Relaxed structures: Ir3Mg on amorphous ZrO2

The learned potential PET-MAD made the oxide and the electrode by melting and quenching. DFT then relaxed the atoms toward forces of 0.1 eV/Å.

A periodic stack of oxide and electrode (Ir56Mg18O84Zr42), relaxed in r2SCAN:
200
Lattice="10.5 0 0 0 10.5 0 0 0 25.2311" pbc="T T T"
Zr 4.579 4.985 0.059
Zr 1.877 2.538 0.179
Zr 1.681 7.72 0.207
Zr 9.268 10.497 0.228
Zr 7.137 2.647 0.658
Zr 9.371 5.464 0.691
O 0.446 9.326 0.761
O 2.902 4.098 0.946
O 3.015 9.093 0.914
O 0.427 1.367 1.128
O 5.6 9.542 1.053
O 3.116 1.164 1.15
O 0.413 3.973 1.206
O 5.845 6.904 1.329
O 0.452 6.551 1.374
O 3.07 6.608 1.473
O 8.373 1.196 1.773
O 8.36 3.975 1.793
O 5.566 4.187 1.837
O 8.279 9.172 1.772
O 5.935 1.656 2.023
Zr 1.726 10.413 2.053
Zr 4.389 8.117 2.157
O 8.487 6.471 2.272
Zr 1.813 5.089 2.4
Zr 9.926 2.644 2.638
Zr 6.888 10.452 2.665
Zr 6.7 5.659 2.837
Zr 9.026 8.068 3.419
Zr 5.109 2.847 3.546
O 3.287 4.084 3.505
O 0.274 9.303 3.491
O 2.893 9.309 3.514
O 1.023 1.32 3.561
O 5.528 9.091 3.609
O 4.889 6.562 3.733
O 3.569 1.456 3.786
O 0.644 3.928 3.798
O 8.991 1.926 4.24
O 6.534 4.248 4.31
O 2.047 6.247 4.281
O 8.168 9.747 4.376
O 6.007 1.064 4.507
O 7.476 6.95 4.483
Zr 10.114 0.372 4.844
Zr 2.2 2.567 4.938
O 10.247 7.206 4.855
Zr 1.66 8.22 4.944
Zr 4.205 10.372 4.914
Zr 3.743 5.279 5.215
Zr 5.841 7.764 5.283
O 4.358 3.38 5.51
O 3.687 8.287 5.687
Zr 0.374 5.572 5.921
O 0.61 1.909 6.105
O 5.755 9.603 6.14
O 0.888 9.681 6.084
Zr 7.217 0.552 6.238
O 2.065 4.283 6.17
O 9.172 4.51 6.163
O 3.17 0.951 6.334
O 5.347 6.056 6.255
Zr 7.173 4.612 6.353
O 7.328 2.581 6.608
O 9.129 0.222 6.655
Mg 9.506 2.649 7.134
Mg 1.434 0.643 7.429
Mg 10.016 8.973 7.512
Mg 3.817 7.636 7.639
Mg 4.188 0.987 8.041
Ir 1.226 6.938 8.019
Mg 2.295 4.361 8.197
Mg 6.648 2.549 8.488
Ir 6.423 5.21 8.862
Ir 8.716 6.583 8.878
Ir 6.578 10.383 8.863
Ir 2.092 9.195 9.183
Ir 6.413 7.752 9.278
Ir 8.627 4.051 9.411
Ir 4.449 3.55 9.545
Ir 8.68 1.186 9.634
Ir 8.602 9.114 9.68
Ir 0.326 2.574 9.763
Ir 0.335 5.214 9.762
Ir 4.432 9.339 9.839
Ir 4.169 6.133 9.86
Ir 0.314 10.478 10.313
Ir 0.245 7.731 10.374
Mg 2.687 1.264 10.53
Ir 5.266 1.388 10.521
Ir 2.401 4.068 10.944
Ir 7.423 2.546 11.298
Mg 5.814 4.595 11.539
Ir 2.726 7.987 11.461
Mg 8.501 6.46 11.62
Ir 5.486 7.576 11.726
Mg 6.966 10.013 11.687
Ir 9.704 3.876 11.767
Ir 1.051 5.984 12.2
Ir 9.52 9.224 12.235
Ir 1.026 2.08 12.318
Ir 4.327 10.093 12.286
Ir 3.668 5.827 12.529
Ir 1.598 10.026 12.644
Mg 9.026 1.327 12.777
Ir 5.972 1.631 13.224
Ir 3.268 1.509 13.533
Ir 7.634 3.875 13.519
Ir 7.611 8.145 13.477
Ir 2.154 3.965 13.564
Ir 5.971 6.102 13.836
Mg 0.398 7.87 13.901
Mg 3.953 8.096 13.923
Ir 10.118 4.288 14.306
Mg 4.661 3.744 14.366
Ir 10.262 10.433 14.541
Ir 2.307 6.245 14.712
Ir 8.335 5.992 15.005
Ir 4.933 10.364 14.959
Ir 7.572 10.438 14.973
Ir 1.107 2.13 15.099
Ir 2.317 10.242 15.193
Ir 8.896 2.184 15.277
Ir 6.189 8.102 15.661
Ir 6.249 2.011 15.86
Ir 8.89 8.368 15.882
Ir 6.627 4.532 15.982
Ir 0.089 6.373 15.98
Ir 3.608 1.829 16.182
Ir 4.542 6.006 16.211
Ir 2.492 4.168 16.275
Ir 3.656 8.515 16.451
Ir 0.864 8.774 16.623
Mg 10.272 3.716 16.888
Ir 9.38 0.125 16.957
Ir 2.24 6.544 17.29
Ir 4.83 3.624 17.459
Mg 5.762 10.185 17.578
Mg 7.774 6.562 17.706
Zr 2.048 2.207 18.504
O 1.629 0.324 18.584
O 10.314 2.627 18.576
O 9.484 6.089 18.788
O 6.639 0.781 18.995
Zr 8.5 1.454 19.173
O 2.506 7.185 19.19
Zr 2.568 9.211 19.23
O 4.498 4.493 19.339
O 6.577 6.475 19.343
O 8.153 3.502 19.437
O 1.571 4.086 19.393
O 4.782 9.408 19.384
Zr 10.039 4.402 19.84
Zr 6.422 4.478 19.979
Zr 2.892 5.44 20.069
O 3.301 1.756 20.192
O 0.653 8.948 20.189
Zr 9.768 7.477 20.303
O 8.056 8.554 20.294
Zr 5.16 0.787 20.512
Zr 6.003 8.006 20.532
O 6.007 2.602 20.863
O 0.846 6.068 21.022
O 8.759 0.844 21.203
O 8.725 5.754 21.241
O 4.288 6.975 21.21
O 2.899 9.341 21.396
O 6.236 9.899 21.545
O 10.354 3.625 21.615
O 1.008 1.195 21.709
O 2.681 4.282 21.826
O 6.073 4.931 21.961
Zr 0.938 9.707 22.101
Zr 2.652 2.236 22.191
O 9.796 8.313 22.254
Zr 8.159 9.541 22.272
O 4.537 1.343 22.497
O 6.927 7.608 22.595
O 7.937 3.287 22.698
Zr 9.598 2.119 22.766
Zr 0.979 5.05 22.777
Zr 5.865 3.013 22.893
Zr 3.571 7.808 22.881
Zr 7.79 5.575 22.963
O 9.924 0.087 23.458
O 1.848 8.73 23.649
O 1.07 3.095 23.652
O 4.749 9.182 23.797
O 4.095 3.58 23.942
O 9.767 5.199 23.933
O 2.191 6.306 23.913
O 2.572 1.101 23.991
O 4.84 6.688 24.19
O 7.724 9.589 24.324
O 6.002 1.582 24.556
O 6.536 4.277 24.632
Zr 4.353 0.407 24.732
O 8.799 1.974 24.737
O 7.932 6.621 24.838
Zr 6.433 8.031 24.78

A periodic stack of oxide and electrode (Ir56Mg18O84Zr42), relaxed in r2SCAN:
200
Lattice="10.5 0 0 0 10.5 0 0 0 25.8298" pbc="T T T"
Zr 10.233 2.785 0.079
O 0.068 4.903 0.062
O 9.947 7.969 0.098
Zr 0.237 9.864 0.139
Zr 6.282 7.92 0.299
Zr 3.559 9.833 0.409
Zr 7.261 1.724 0.693
Zr 3.18 2.664 0.846
O 5.243 6.1 0.918
O 6.809 10.116 0.924
Zr 9.49 6.266 1.243
O 4.492 8.428 1.538
O 1.778 9.711 1.539
O 1.186 2.322 1.565
O 6.772 3.749 1.599
O 9.066 2.495 1.709
O 4.017 1.012 1.85
O 1.873 6.939 1.88
O 9.76 10.322 1.943
O 7.493 7.78 1.977
O 3.349 4.214 2.064
Zr 3.746 6.613 2.24
Zr 7.878 9.628 2.611
O 7.066 1.338 2.779
O 9.057 5.087 2.797
O 9.904 7.542 2.893
Zr 0.166 1.524 3.162
Zr 1.21 8.473 3.15
Zr 7.601 3.438 3.384
Zr 5.141 0.884 3.724
O 4.511 5.803 3.934
O 6.142 9.598 3.857
O 5.44 2.882 4.113
O 3.003 8.159 4.066
O 0.767 10.271 4.098
O 1.863 2.361 4.227
Zr 3.251 3.933 4.164
O 9.361 2.633 4.269
O 7.234 5.237 4.427
Zr 9.056 6.418 4.426
O 8.706 9.945 4.56
O 1.988 5.295 4.696
O 3.722 0.349 5.15
Zr 5.856 6.433 5.236
O 7.618 7.56 5.294
O 0.272 7.719 5.362
O 6.203 0.892 5.803
O 9.799 5.143 5.771
Zr 7.092 9.605 5.784
Zr 3.319 8.872 5.927
O 3.721 3.107 5.976
Zr 10.309 9.713 5.961
Zr 2.22 1.595 6.248
O 0.081 1.291 6.286
O 7.572 3.272 6.265
Zr 9.626 3.089 6.36
O 5.368 8.353 6.385
Zr 1.192 5.734 6.492
O 1.798 9.982 6.531
Zr 5.62 2.629 6.631
O 1.216 3.605 6.746
O 5.545 5.168 6.683
O 3.014 6.881 6.765
O 8.608 9.704 7.133
Mg 7.328 4.801 7.561
Mg 4.049 5.318 8.019
Mg 5.457 8.364 8.398
Ir 2.242 7.597 8.63
Ir 1.732 3.968 8.817
Ir 3.833 2.129 8.852
Ir 9.547 4.008 8.925
Mg 8.436 10.103 9.035
Ir 3.403 10.033 9.196
Ir 1.487 1.313 9.34
Ir 0.186 6.238 9.262
Ir 6.087 3.344 9.405
Ir 5.844 0.589 9.5
Ir 8.172 6.356 9.455
Ir 0.732 9.419 9.568
Ir 8.029 2.075 10.224
Ir 5.828 5.845 10.246
Ir 4.016 7.677 10.525
Ir 3.786 4.301 10.578
Ir 9.474 8.088 10.732
Ir 6.73 8.496 10.652
Ir 10.452 2.625 10.883
Ir 1.345 4.987 11.227
Ir 1.554 7.526 11.237
Mg 8.843 4.641 11.277
Ir 9.664 0.176 11.542
Ir 4.627 9.986 11.527
Ir 4.912 2.097 11.575
Ir 1.964 10.326 11.573
Ir 2.309 2.446 11.694
Ir 7.037 0.334 11.851
Ir 6.432 4.099 12.339
Ir 7.366 6.514 12.261
Ir 4.565 6.114 12.558
Ir 8.599 2.38 12.778
Ir 10.004 6.493 12.817
Ir 8.386 8.78 12.928
Ir 3.294 8.443 13.14
Ir 3.726 3.75 13.364
Mg 3.572 0.824 13.541
Ir 0.743 1.214 13.475
Mg 0.524 3.837 13.457
Ir 2.002 6.122 13.515
Mg 0.618 8.918 13.549
Mg 5.908 8.583 13.563
Mg 6.077 2.035 14.041
Ir 8.519 4.674 13.954
Mg 8.772 0.336 14.39
Mg 6.145 5.448 14.627
Ir 3.956 6.768 15.097
Ir 2.144 2.703 15.327
Ir 1.934 0.058 15.438
Ir 0.165 6.849 15.449
Ir 8.364 8.334 15.388
Ir 4.131 9.293 15.541
Ir 8.348 2.596 15.571
Ir 6.409 10.366 15.829
Ir 4.34 3.912 15.925
Ir 4.236 1.281 16.118
Ir 10.351 4.301 16.065
Ir 10.478 1.56 16.163
Ir 2.175 5.258 16.166
Ir 8.34 5.937 16.194
Ir 10.38 9.423 16.22
Ir 6.113 7.737 16.34
Ir 6.3 2.47 16.802
Mg 2.191 8.159 16.887
Mg 8.37 0.282 17.42
Ir 6.458 4.925 17.38
Ir 4.289 6.07 17.505
Mg 1.769 1.828 18.092
Mg 9.401 3.083 18.163
Mg 8.126 7.942 18.181
Zr 0.477 6.199 18.31
Mg 5.367 9.484 18.262
O 1.627 7.823 18.746
O 7.408 9.677 18.921
O 9.198 6.703 19.301
O 0.567 2.961 19.414
O 4.395 3.706 19.515
O 8.341 2.294 19.639
Zr 6.277 3.355 19.585
O 1.664 5.455 19.745
O 2.754 1.706 19.786
O 4.08 9.245 19.836
Zr 3.053 7.289 20.144
O 5.787 1.324 20.199
O 9.766 0.132 20.412
Zr 7.642 0.459 20.435
Zr 2.639 3.786 20.437
Zr 3.881 0.495 20.912
Zr 10.059 2.509 21.082
Zr 8.364 6.257 21.124
O 6.736 4.647 21.211
O 3.713 5.551 21.158
O 9.317 4.355 21.356
O 1.697 8.001 21.576
O 6.594 7.211 21.66
Zr 0.252 9.537 21.766
O 9.409 7.837 21.914
O 2.192 0.001 22.135
O 1.4 3.399 22.14
O 7.507 9.889 22.125
O 8.131 1.965 22.208
O 3.699 2.325 22.326
O 4.208 7.767 22.32
Zr 5.278 5.765 22.475
O 5.021 0.095 22.613
O 10.471 1.06 22.609
Zr 5.893 8.793 23.043
Zr 8.096 3.816 23.149
O 8.376 5.798 23.213
Zr 1.845 1.636 23.401
Zr 2.513 7.662 23.496
Zr 8.497 0.428 23.632
O 5.948 3.975 23.584
Zr 5.029 1.927 23.835
O 10.063 3.349 23.835
O 3.004 5.748 23.803
O 0.623 6.73 23.758
O 10.042 9.447 23.78
Zr 1.148 4.802 23.968
Zr 9.156 7.488 24.054
O 5.8 6.589 24.258
O 7.518 8.718 24.417
O 6.743 1.108 24.458
O 3.514 1.062 24.891
O 4.875 8.99 24.87
O 2.13 3.323 24.962
O 2.114 8.993 24.971
O 0.933 1.086 25.12
O 7.954 3.414 25.199
O 9.034 0.925 25.523
O 5.098 2.916 25.749
Zr 6.296 4.74 25.668
O 7.895 6.239 25.792

A periodic stack of oxide and electrode (Ir56Mg18O84Zr42), relaxed in r2SCAN:
200
Lattice="10.5 0 0 0 10.5 0 0 0 25.4203" pbc="T T T"
Zr 6.725 6.428 0.042
Zr 8.449 9.371 0.044
O 9.258 4.345 0.178
Zr 1.687 5.714 0.231
Zr 8.031 2.649 0.339
O 0.863 0.685 0.406
Zr 4.038 8.259 0.386
O 4.66 10.159 0.358
Zr 2.172 2.275 0.58
O 6.043 1.711 0.835
O 8.591 0.739 0.879
O 6.737 4.365 0.992
O 4.95 6.489 1.149
O 2.158 7.574 1.082
O 6.894 8.631 1.102
Zr 5 3.599 1.527
O 2.597 4.236 1.5
O 8.243 6.598 1.467
O 3.54 1.505 1.915
O 9.573 9.092 1.869
O 0.525 5.822 1.997
Zr 10.092 0.712 2.229
Zr 5.284 0.3 2.326
O 8.928 2.849 2.313
Zr 9.15 4.991 2.276
O 1.067 2.176 2.517
O 4.329 8.782 2.495
Zr 0.886 7.926 2.93
Zr 7.887 8.194 2.944
O 1.221 9.977 3.018
O 5.829 2.356 3.056
O 4.537 4.725 3.278
Zr 4.543 6.886 3.265
O 6.904 10.057 3.446
Zr 1.854 4.553 3.518
O 2.471 6.6 3.649
O 6.534 6.823 3.559
O 9.612 7.302 3.75
Zr 2.354 1.046 3.783
O 10.43 4.335 4.025
O 7.881 4.646 3.968
O 9.212 0.866 4.091
O 2.903 2.977 4.23
O 4.245 0.631 4.338
Zr 8.771 2.86 4.467
Zr 4.946 3.129 4.616
O 1.079 8.134 5.084
O 7.794 8.321 5.237
O 4.634 7.126 5.331
Zr 7.03 6.043 5.442
Zr 7.513 10.429 5.401
O 7.189 2.019 5.572
O 2.084 4.95 5.654
O 1.854 0.865 5.778
O 5.925 4.452 5.793
Zr 2.587 7.021 5.998
Zr 9.752 7.973 5.995
O 10.009 2.885 6.122
O 8.958 5.968 6.106
Mg 0.098 4.809 6.184
O 5.758 10.101 6.303
O 4.381 2.478 6.484
O 9.406 10.029 6.462
Zr 3.862 0.453 6.607
O 3.221 9.02 6.769
Zr 0.095 1.185 6.997
Mg 5.152 8.294 6.969
Mg 6.297 3.007 7.205
Mg 3 3.836 7.172
Ir 1.017 6.729 8.226
Ir 8.868 6.675 8.269
Mg 1.926 9.228 8.311
Ir 6.184 6.277 8.39
Ir 3.553 6.156 8.622
Ir 7.893 4.264 8.936
Ir 1.641 1.464 9.135
Ir 4.278 1.725 9.175
Ir 5.883 10.205 9.289
Ir 5.107 4.174 9.442
Ir 9.48 2.089 9.455
Mg 10.443 4.697 9.482
Ir 6.9 1.986 9.757
Ir 2.555 3.935 9.783
Ir 4.828 8.046 9.848
Ir 7.521 8.032 9.917
Ir 8.395 10.398 9.988
Ir 10.147 7.898 10.116
Ir 2.21 7.666 10.369
Ir 3.178 10.163 10.437
Ir 6.739 5.561 10.827
Ir 0.426 10.312 10.819
Ir 0.685 2.783 11.32
Ir 4.079 5.955 11.332
Ir 3.278 2.054 11.494
Ir 8.516 3.81 11.498
Mg 5.991 0.221 11.79
Ir 5.86 3.042 11.872
Mg 1.588 5.252 12.031
Mg 9.038 1.269 12.246
Ir 6.334 7.69 12.195
Ir 3.895 8.483 12.263
Ir 8.796 9.098 12.291
Mg 9.112 6.446 12.392
Ir 0.881 8.207 12.576
Mg 2.044 0.099 13.132
Ir 6.726 5.118 13.306
Ir 10.097 3.843 13.406
Ir 4.203 4.374 13.416
Ir 2.055 2.873 13.613
Ir 4.491 1.644 13.718
Ir 2.939 6.691 13.739
Ir 5.194 9.541 14.017
Ir 7.538 0.067 14.194
Ir 6.866 2.684 14.321
Ir 0.571 6.045 14.505
Ir 7.197 7.776 14.625
Ir 10.017 10.006 14.66
Ir 9.207 1.896 14.864
Ir 8.516 5.39 15.084
Ir 5.112 6.224 15.09
Ir 1.491 8.404 15.19
Ir 1.069 1.387 15.605
Ir 2.655 4.755 15.563
Ir 3.339 10.309 15.594
Ir 9.512 7.726 15.704
Ir 0.165 3.922 15.872
Ir 5.354 3.826 15.96
Ir 5.753 1.009 16.14
Ir 3.436 2.258 16.157
Ir 5.198 8.49 16.392
Mg 7.732 9.574 16.695
Mg 8.036 3.38 16.771
Ir 1.089 6.541 16.996
Mg 7.116 6.553 17.112
Mg 0.528 9.859 17.323
Ir 2.854 8.417 17.411
Mg 3.743 5.926 17.564
Mg 1.783 3.25 17.848
Mg 3.665 0.309 18.249
Zr 6.49 1.224 18.546
O 7.908 2.693 18.58
O 7.976 10.24 18.575
O 7.364 7.361 18.888
O 5.079 6.05 18.982
O 2.809 4.496 19.145
O 1.118 6.712 19.345
Zr 5.335 8.107 19.338
O 0.52 2.938 19.354
O 0.407 9.969 19.405
O 4.963 2.408 19.518
O 5.32 10.258 19.631
O 9.472 5.082 19.803
Zr 1.975 8.504 19.786
Zr 4.676 4.385 19.938
O 2.785 0.339 20.143
Zr 8.849 3.222 20.246
Zr 1.064 4.896 20.231
Zr 9.039 9.781 20.162
Zr 8.008 6.401 20.519
O 6.885 4.571 20.572
O 9.407 1.258 20.832
Zr 1.135 1.494 20.79
O 3.733 7.925 20.843
O 9.38 7.896 20.906
Zr 4.507 1.14 21.154
O 6.719 1.731 21.335
O 6.439 7.655 21.28
O 2.782 2.587 21.394
O 0.335 3.474 21.782
O 4.569 4.871 21.902
O 2.095 5.402 21.926
O 8.113 9.813 21.985
O 1.287 8.008 22.08
O 8.39 3.379 22.262
O 0.828 0.434 22.429
O 9.075 5.801 22.407
Zr 6.385 3.879 22.559
Zr 3.018 7.151 22.636
Zr 8.15 1.254 22.734
O 4.992 10.344 22.696
O 4.728 2.535 22.765
Zr 6.426 8.83 22.915
Zr 9.935 7.536 22.959
Zr 3.068 3.815 23.107
Zr 9.945 4.176 23.534
O 6.686 5.25 23.878
O 6.83 2.427 24.019
O 7.949 7.796 24.077
O 2.801 8.662 24.125
Zr 1.446 10.196 24.115
O 9.376 2.191 24.178
O 3.187 5.804 24.246
O 0.326 6.163 24.22
O 5.298 7.713 24.208
O 7.152 10.432 24.197
O 2.888 1.192 24.311
O 10.19 9.094 24.348
Zr 5.076 1.225 24.465
O 1.434 3.718 24.489
O 4.114 3.162 25.118

A periodic stack of oxide and electrode (Ir56Mg18O84Zr42), relaxed in r2SCAN:
200
Lattice="10.5 0 0 0 10.5 0 0 0 25.7673" pbc="T T T"
O 4.808 2.285 0.198
Zr 9.122 8.855 0.439
Zr 3.953 7.117 0.543
O 2.866 0.243 0.609
Zr 7.297 5.455 0.566
Zr 10.187 3.792 0.667
O 5.159 8.795 0.732
O 8.772 2.061 0.899
O 1.481 2.506 0.878
O 2.22 8.016 1.101
O 0.233 10.29 1.157
Zr 6.685 2.115 1.29
O 1.092 4.995 1.299
O 7.662 7.553 1.292
O 5.466 6.062 1.411
O 10.168 7.627 1.653
O 8.217 9.943 1.945
O 5.589 0.561 1.966
O 3.531 3.855 1.96
O 6.566 4.012 2.022
O 8.829 5.111 1.996
Zr 2.105 9.722 2.244
Zr 6.296 9.157 2.427
Zr 1.322 6.553 2.504
Zr 9.567 0.954 2.69
O 10.138 2.979 2.821
O 3.497 6.645 2.761
Zr 1.834 2.966 3.038
Zr 4.772 4.947 3.024
Zr 8.696 7.054 3.127
O 7.664 1.85 3.277
O 1.109 0.734 3.387
O 4.094 9.352 3.352
O 3.44 1.841 3.587
Zr 8.096 3.893 3.594
O 6.57 7.618 3.728
O 1.716 8.433 3.749
O 1.908 4.802 3.868
O 10.484 6.514 3.975
O 6.02 3.979 4.35
O 6.476 10.153 4.394
Zr 4.461 0.565 4.583
O 8.131 5.652 4.553
Zr 3.573 7.618 4.637
O 8.957 8.47 4.562
O 9.497 0.739 4.767
O 4.149 5.575 5.068
O 1.199 2.732 5.279
Zr 0.932 0.794 5.502
Zr 7.572 1.235 5.492
O 8.337 3.233 5.556
Zr 7.099 8.395 5.635
O 5.61 1.803 5.73
O 2.942 0.082 5.833
O 2.088 6.979 5.82
Zr 0.002 7.609 5.796
Zr 1.993 4.827 5.895
O 4.997 8.203 6.046
Zr 5.296 3.896 6.224
O 3.388 3.427 6.442
O 0.035 5.496 6.401
O 0.523 9.441 6.557
O 7.677 10.055 6.634
Zr 8.432 5.047 6.652
O 8.504 7.271 6.763
O 6.305 5.595 6.938
Mg 4.704 7.036 7.673
Mg 2.939 9.82 7.682
Mg 2.897 2.612 8.131
Mg 8.042 0.012 8.439
Ir 0.744 5.959 8.49
Ir 7.195 2.635 8.551
Ir 0.583 8.933 8.627
Mg 8.89 7.404 8.725
Mg 6.275 5.067 8.893
Ir 8.942 4.629 9.128
Ir 1.009 0.982 9.313
Ir 3.245 5.145 9.291
Ir 2.597 7.616 9.394
Ir 0.907 3.605 9.589
Ir 4.759 9.171 9.674
Ir 4.902 2.989 9.804
Ir 9.304 2.137 9.898
Ir 6.064 0.749 9.979
Ir 3.385 0.769 9.998
Ir 5.382 6.894 10.446
Ir 7.264 8.687 10.39
Ir 9.621 10.158 10.472
Ir 1.321 5.878 11.019
Ir 7.767 6.131 10.96
Mg 7.231 3.143 11.142
Ir 1.506 9.566 11.099
Ir 2.831 3.655 11.349
Ir 9.9 7.681 11.305
Ir 9.618 4.311 11.59
Ir 5.184 4.654 11.826
Ir 3.419 7.896 11.798
Ir 7.703 0.57 11.909
Ir 4.384 1.649 12.139
Mg 1.214 1.531 12.202
Mg 5.441 9.574 12.325
Mg 7.896 8.166 12.978
Ir 1.009 4.165 13.142
Ir 3.119 5.639 13.092
Ir 1.204 7.843 13.146
Ir 9.95 9.861 13.12
Ir 5.525 6.887 13.245
Ir 7.456 4.936 13.254
Ir 2.928 10.04 13.298
Ir 6.383 2.599 13.502
Mg 9.115 2.592 13.54
Ir 9.732 6.107 13.617
Mg 3.217 2.99 14.066
Ir 7.46 0.339 14.364
Ir 4.896 0.66 14.524
Ir 5.143 4.674 14.513
Ir 3.39 7.803 14.659
Ir 1.482 5.935 15.128
Ir 6.017 8.872 15.061
Ir 2.074 0.921 15.263
Ir 7.493 6.581 15.283
Ir 9.978 0.85 15.38
Ir 0.824 3.183 15.364
Ir 8.792 8.86 15.366
Ir 0.934 9.052 15.416
Ir 9.006 4.485 15.793
Ir 7.565 2.449 15.914
Ir 4.813 2.549 16.111
Ir 9.915 6.881 16.318
Ir 5.024 6.883 16.446
Ir 3.455 4.779 16.616
Mg 3.815 9.798 16.595
Ir 6.217 4.538 16.759
Mg 8.055 0.014 17.271
Mg 1.936 7.311 17.292
Mg 2.428 2.429 17.409
Ir 0.765 4.728 17.432
Ir 0.785 0.327 17.569
Mg 9.626 2.55 17.749
Mg 7.743 6.828 17.968
O 4.051 9.709 18.584
Zr 4.589 7.669 18.768
O 2.543 7.292 19.161
O 8.247 10.184 19.203
O 3.261 2.412 19.264
O 0.946 9.691 19.26
Zr 3.359 4.454 19.394
O 1.324 4.654 19.431
O 6.593 7.853 19.441
O 8.149 5.606 19.502
Zr 2.697 0.448 19.557
O 9.013 2.552 19.781
O 4.848 5.851 19.821
Zr 9.904 4.746 20.062
Zr 10.012 0.42 20.165
O 5.963 0.906 20.522
Zr 1.322 7.938 20.645
Zr 6.826 9.602 20.65
Zr 6.679 6.086 20.815
Zr 7.309 2.257 20.941
O 1.135 1.513 21.031
O 6.33 3.989 21.15
O 10.485 6.437 21.116
O 2.681 9.63 21.1
O 10.4 9.255 21.423
O 2.961 4.268 21.552
O 5.212 8.754 21.749
O 8.328 0.333 21.764
O 10.244 3.881 21.91
O 7.623 8.111 22.004
O 2.466 7.304 22.212
Zr 1.548 3.079 22.347
O 8.069 5.458 22.453
O 5.41 6.12 22.486
O 7.455 2.566 22.948
Zr 3.341 9.101 22.876
Zr 9.181 9.087 22.993
Zr 3.36 5.682 23.243
Zr 9.987 5.647 23.268
Zr 6.435 4.384 23.391
O 1.43 4.898 23.585
Zr 6.121 7.963 23.571
O 4.498 4.006 23.849
O 10.108 7.587 23.874
O 1.907 10.025 23.916
O 4.98 9.862 23.953
O 2.357 2.242 24.11
O 4.067 7.525 24.22
Zr 8.384 1.728 24.508
O 10.276 2.523 24.622
O 7.725 8.736 24.578
O 9.632 10.466 24.553
O 6.533 6.183 24.658
O 9.301 5.154 25.148
Zr 1.125 0.839 25.161
O 7.182 3.587 25.275
O 6.856 0.808 25.411
O 3.233 5.472 25.398
Zr 3.248 3.444 25.626
Zr 4.797 0.22 25.721
